Relaxed structures: Pnma SrGd2O4(100) on P43212 Y2Ge2O7(100)

2 cells of SrGd2O4(100) on 1 of Y2Ge2O7(100), with [010] along [010]; the film is strained by +3.3% and −1.5% in the plane and +0.2% along its normal. The learned potential PET-MAD placed the film on the substrate, for up to three pairs of terminations. DFT then relaxed up to 6 Å on each side of the interface, with the rest of the substrate held and the rest of the film rigid, and the same atoms of each slab alone.

The strained slab of Pnma SrGd2O4(100) alone (32 Gd, 64 O and 16 Sr atoms), relaxed in r2SCAN+rVV10:
112
Lattice="6.7994 0 0 0 12.379 0 0 0 33.6" pbc="T T F"
Sr 2.913 4.597 7.041
Sr 6.312 4.597 7.041
O 1.213 6.331 7.22
O 4.613 6.331 7.22
O 1.213 2.838 7.881
O 4.612 2.838 7.881
Gd 2.913 7.409 8.457
Gd 6.312 7.409 8.457
Gd 2.913 1.266 8.594
Gd 6.312 1.266 8.594
O 2.913 9.608 8.578
O 6.313 9.608 8.578
O 1.213 0.033 9.194
O 4.613 0.033 9.194
O 2.913 5.195 9.422
O 6.312 5.195 9.422
Gd 1.213 10.158 9.872
Gd 4.613 10.158 9.872
O 1.213 7.75 10.028
O 4.613 7.75 10.028
Gd 1.213 3.961 10.088
Gd 4.612 3.961 10.088
O 2.913 2.316 10.49
O 6.312 2.316 10.49
O 2.913 11.005 11.407
O 6.313 11.005 11.407
Sr 1.213 0.592 11.777
Sr 4.613 0.592 11.777
Sr 2.913 6.957 11.793
Sr 6.313 6.957 11.793
O 1.212 4.727 12.155
O 4.611 4.727 12.155
O 1.214 8.539 12.99
O 4.614 8.539 12.99
O 2.913 1.617 13.501
O 6.312 1.617 13.501
Gd 2.911 3.929 13.48
Gd 6.311 3.929 13.48
Gd 2.913 10.105 13.52
Gd 6.313 10.105 13.52
O 1.214 11.383 14.222
O 4.614 11.383 14.222
O 2.912 6.087 14.347
O 6.312 6.087 14.347
Gd 1.213 7.37 15.042
Gd 4.613 7.37 15.042
Gd 1.213 1.167 15.083
Gd 4.613 1.167 15.083
O 1.211 3.478 15.062
O 4.611 3.478 15.062
O 2.913 8.935 15.576
O 6.312 8.935 15.576
O 2.912 0.462 16.425
O 6.312 0.462 16.425
Sr 2.912 4.346 16.838
Sr 6.312 4.346 16.838
Sr 1.213 10.534 16.763
Sr 4.613 10.534 16.763
O 1.215 6.651 17.176
O 4.614 6.651 17.176
O 1.213 2.75 18.029
O 4.612 2.75 18.029
Gd 2.914 7.359 18.517
Gd 6.314 7.359 18.517
O 2.913 9.67 18.54
O 6.313 9.67 18.54
Gd 2.913 1.184 18.56
Gd 6.313 1.184 18.56
O 1.212 12.282 19.258
O 4.612 12.282 19.258
O 2.914 5.201 19.384
O 6.314 5.201 19.384
Gd 1.213 3.92 20.082
Gd 4.613 3.92 20.082
O 1.214 7.809 20.1
O 4.614 7.809 20.1
Gd 1.214 10.119 20.123
Gd 4.614 10.119 20.123
O 2.913 2.352 20.611
O 6.313 2.352 20.611
O 2.913 10.857 21.408
O 6.313 10.857 21.408
Sr 1.214 0.784 21.793
Sr 4.614 0.784 21.793
Sr 2.913 6.792 21.813
Sr 6.312 6.792 21.813
O 1.212 4.785 22.181
O 4.612 4.785 22.181
O 1.212 8.542 23.076
O 4.612 8.542 23.076
O 2.915 1.583 23.54
O 6.314 1.583 23.54
Gd 2.914 10.163 23.481
Gd 6.314 10.163 23.481
Gd 2.913 3.984 23.723
Gd 6.313 3.984 23.723
O 1.215 11.396 24.09
O 4.614 11.396 24.09
O 2.913 6.257 24.374
O 6.312 6.257 24.374
Gd 1.214 7.486 24.945
Gd 4.614 7.486 24.945
O 1.213 3.41 24.956
O 4.613 3.41 24.956
Gd 1.214 1.23 25.069
Gd 4.614 1.23 25.069
O 2.911 9.032 25.643
O 6.31 9.032 25.643
O 2.915 0.155 26.276
O 6.314 0.155 26.276
Sr 1.217 10.816 26.507
Sr 4.617 10.816 26.507
